Relaxed structures: VMo5Ge2

In VMo5Ge2, every Ge atom was replaced by Si or Sn. Each began in the structure of VMo5Ge2, and the atoms and the lattice relaxed within its symmetry.

VMo5Ge2 (P-4m2), relaxed in PBEsol (VASP):
{"group": "P-4m2", "cell": {"a": 4.903, "c": 4.825}, "sites": [["Ge", "2g", 0, 0.5, 0.2449], ["Mo", "1d", 0, 0, 0.5], ["Mo", "4k", 0.2495, 0.5, 0.7492], ["V", "1a", 0, 0, 0]]}

VMo5Ge2 (P-4m2), relaxed in TM (VASP):
{"group": "P-4m2", "cell": {"a": 4.92, "c": 4.849}, "sites": [["Ge", "2g", 0, 0.5, 0.2427], ["Mo", "1d", 0, 0, 0.5], ["Mo", "4k", 0.2494, 0.5, 0.7487], ["V", "1a", 0, 0, 0]]}

VMo5Si2 (P-4m2), relaxed in PBEsol (VASP):
{"group": "P-4m2", "cell": {"a": 4.856, "c": 4.776}, "sites": [["Mo", "1d", 0, 0, 0.5], ["Mo", "4k", 0.2492, 0.5, 0.7501], ["Si", "2g", 0, 0.5, 0.2458], ["V", "1a", 0, 0, 0]]}

VMo5Si2 (P-4m2), relaxed in TM (VASP):
{"group": "P-4m2", "cell": {"a": 4.873, "c": 4.796}, "sites": [["Mo", "1d", 0, 0, 0.5], ["Mo", "4k", 0.2492, 0.5, 0.7502], ["Si", "2g", 0, 0.5, 0.2461], ["V", "1a", 0, 0, 0]]}

VMo5Sn2 (P-4m2), relaxed in PBEsol (VASP):
{"group": "P-4m2", "cell": {"a": 5.055, "c": 5.001}, "sites": [["Mo", "1d", 0, 0, 0.5], ["Mo", "4k", 0.25, 0.5, 0.7471], ["Sn", "2g", 0, 0.5, 0.2437], ["V", "1a", 0, 0, 0]]}

VMo5Sn2 (P-4m2), relaxed in TM (VASP):
{"group": "P-4m2", "cell": {"a": 5.077, "c": 5.024}, "sites": [["Mo", "1d", 0, 0, 0.5], ["Mo", "4k", 0.2501, 0.5, 0.7475], ["Sn", "2g", 0, 0.5, 0.2442], ["V", "1a", 0, 0, 0]]}

VMo5Si2 (P-4m2), held on the lattice of VMo5Ge2, relaxed in r2SCAN (VASP):
{"group": "P-4m2", "cell": {"a": 4.93, "c": 4.856}, "sites": [["Mo", "1d", 0, 0, 0.5], ["Mo", "4k", 0.2491, 0.5, 0.7503], ["Si", "2g", 0, 0.5, 0.2461], ["V", "1a", 0, 0, 0]]}

VMo5Si2 (P-4m2), held on the lattice of VMo5Ge2, relaxed in PBEsol (VASP):
{"group": "P-4m2", "cell": {"a": 4.903, "c": 4.825}, "sites": [["Mo", "1d", 0, 0, 0.5], ["Mo", "4k", 0.2492, 0.5, 0.75], ["Si", "2g", 0, 0.5, 0.2459], ["V", "1a", 0, 0, 0]]}

VMo5Si2 (P-4m2), held on the lattice of VMo5Ge2, relaxed in TM (VASP):
{"group": "P-4m2", "cell": {"a": 4.92, "c": 4.847}, "sites": [["Mo", "1d", 0, 0, 0.5], ["Mo", "4k", 0.2492, 0.5, 0.7502], ["Si", "2g", 0, 0.5, 0.2462], ["V", "1a", 0, 0, 0]]}
